Relaxed structures: Fm-3m TaC(100) on P63/mmc Co(0001)

5 cells of TaC(100) on 9 of Co(0001), with [001] along [1-100]; the film is strained by −0.4% and −4.1% in the plane and +0.7% along its normal. The learned potential PET-MAD placed the film on the substrate, for up to three pairs of terminations. DFT then relaxed up to 6 Å on each side of the interface, with the rest of the substrate held and the rest of the film rigid, and the same atoms of each slab alone.

The interface (30 C, 54 Co and 30 Ta atoms), relaxed in r2SCAN+rVV10:
114
Lattice="0 4.2717 0 -11.0982 -2.1358 0 0 0 38.4" pbc="T T F"
Co -8.632 -0.712 7.526
Co -6.166 -0.712 7.526
Co -3.699 -0.712 7.526
Co -9.865 1.424 7.526
Co -7.399 1.424 7.526
Co -4.933 1.424 7.526
Co -2.466 1.424 7.526
Co 0 1.424 7.526
Co -1.233 3.56 7.526
Co -9.865 -1.424 9.527
Co -7.399 -1.424 9.527
Co -8.632 0.712 9.527
Co -6.166 0.712 9.527
Co -3.699 0.712 9.527
Co -1.233 0.712 9.527
Co -4.933 2.848 9.527
Co -2.466 2.848 9.527
Co 0 2.848 9.527
Co -8.632 -0.712 11.529
Co -6.166 -0.712 11.529
Co -3.699 -0.712 11.529
Co -9.865 1.424 11.529
Co -7.399 1.424 11.529
Co -4.933 1.424 11.529
Co -2.466 1.424 11.529
Co 0 1.424 11.529
Co -1.233 3.56 11.529
Co -9.87 -1.424 13.491
Co -7.395 -1.416 13.499
Co -8.636 0.709 13.491
Co -6.172 0.722 13.523
Co -3.703 0.711 13.502
Co -1.234 0.721 13.52
Co -4.943 2.857 13.484
Co -2.464 2.855 13.482
Co -0.011 2.856 13.506
Co -11.068 -0.699 15.543
Co -8.622 -0.725 15.528
Co -9.874 1.415 15.531
Co -7.428 1.436 15.538
Co -4.923 1.438 15.529
Co -2.47 1.438 15.531
Co -3.702 3.539 15.498
Co -6.149 -0.704 15.563
Co -1.258 3.571 15.564
Co -3.702 0.624 17.403
Co -9.834 -1.506 17.494
Co -8.671 0.623 17.474
Co -6.185 0.829 17.451
Co -1.219 0.832 17.466
Co -0.03 2.938 17.529
Co -7.38 -1.351 17.552
Co -4.925 2.847 17.586
Co -2.498 2.828 17.585
C -3.752 -0.377 19.346
C -8.185 -0.362 19.401
C -10.414 1.774 19.41
C -5.968 1.773 19.395
C -1.54 1.769 19.407
Ta -10.413 -0.365 19.759
Ta -5.978 -0.364 19.769
Ta -8.192 1.77 19.76
Ta -3.752 1.761 19.761
Ta -1.525 3.906 19.768
C -10.411 -0.367 21.906
Ta -8.192 -0.367 21.899
C -5.971 -0.363 21.913
Ta -3.753 -0.37 21.9
Ta -10.41 1.769 21.899
C -8.191 1.768 21.906
Ta -5.969 1.771 21.896
C -3.752 1.764 21.906
Ta -1.534 1.771 21.897
C -1.533 3.908 21.912
Ta -10.411 -0.367 24.095
C -8.191 -0.366 24.136
Ta -5.973 -0.365 24.095
C -3.752 -0.368 24.133
C -10.411 1.769 24.136
Ta -8.191 1.769 24.094
C -5.971 1.77 24.134
Ta -3.752 1.768 24.094
C -1.532 1.77 24.135
Ta -1.531 3.906 24.094
C -10.411 -0.366 26.374
Ta -8.191 -0.366 26.374
C -5.971 -0.366 26.374
Ta -3.752 -0.366 26.374
Ta -10.411 1.77 26.374
C -8.191 1.77 26.374
Ta -5.971 1.77 26.374
C -3.752 1.77 26.374
Ta -1.532 1.77 26.374
C -1.532 3.906 26.374
Ta -10.413 -0.366 28.558
C -8.196 -0.367 28.64
Ta -5.974 -0.366 28.558
C -3.756 -0.367 28.64
C -10.415 1.769 28.64
Ta -8.194 1.77 28.558
C -5.976 1.769 28.64
Ta -3.754 1.77 28.558
C -1.537 1.769 28.64
Ta -1.535 3.905 28.558
Ta -8.19 -0.365 30.711
Ta -3.75 -0.365 30.711
Ta -10.409 1.771 30.711
Ta -5.97 1.771 30.711
Ta -1.531 1.771 30.711
C -10.409 -0.365 30.96
C -5.97 -0.365 30.96
C -8.19 1.77 30.96
C -3.751 1.771 30.96
C -1.531 3.906 30.96

The strained slab of Fm-3m TaC(100) alone (30 C and 30 Ta atoms), relaxed in r2SCAN+rVV10:
60
Lattice="0 4.2717 0 -11.0982 -2.1358 0 0 0 25.6" pbc="T T F"
C -8.187 -0.327 7.095
C -3.748 -0.327 7.096
C -10.406 1.808 7.095
C -5.967 1.809 7.096
C -1.528 1.808 7.096
Ta -10.406 -0.327 7.308
Ta -5.967 -0.327 7.308
Ta -8.187 1.808 7.308
Ta -3.747 1.809 7.308
Ta -1.528 3.944 7.308
C -10.406 -0.327 9.399
C -5.967 -0.327 9.399
C -8.186 1.808 9.399
C -3.747 1.809 9.399
C -1.528 3.944 9.399
Ta -8.187 -0.327 9.452
Ta -3.747 -0.327 9.452
Ta -10.406 1.809 9.452
Ta -5.967 1.809 9.452
Ta -1.528 1.808 9.452
Ta -10.406 -0.327 11.622
Ta -5.967 -0.327 11.622
Ta -8.186 1.808 11.622
Ta -3.747 1.808 11.622
Ta -1.528 3.944 11.622
C -8.186 -0.327 11.693
C -3.747 -0.327 11.693
C -10.406 1.809 11.693
C -5.967 1.808 11.693
C -1.527 1.809 11.693
C -10.406 -0.327 13.92
Ta -8.187 -0.327 13.92
C -5.967 -0.327 13.92
Ta -3.747 -0.327 13.92
Ta -10.406 1.808 13.92
C -8.187 1.808 13.92
Ta -5.967 1.808 13.92
C -3.747 1.808 13.92
Ta -1.528 1.808 13.92
C -1.528 3.944 13.92
Ta -10.409 -0.328 16.103
Ta -5.97 -0.328 16.103
Ta -8.189 1.808 16.103
Ta -3.75 1.808 16.103
Ta -1.53 3.944 16.103
C -8.191 -0.328 16.186
C -3.752 -0.328 16.186
C -10.411 1.808 16.186
C -5.972 1.808 16.186
C -1.532 1.808 16.186
Ta -8.185 -0.326 18.257
Ta -3.746 -0.326 18.257
Ta -10.405 1.81 18.257
Ta -5.965 1.81 18.257
Ta -1.526 1.81 18.257
C -10.405 -0.327 18.506
C -5.966 -0.327 18.506
C -8.185 1.809 18.506
C -3.746 1.809 18.506
C -1.527 3.945 18.506
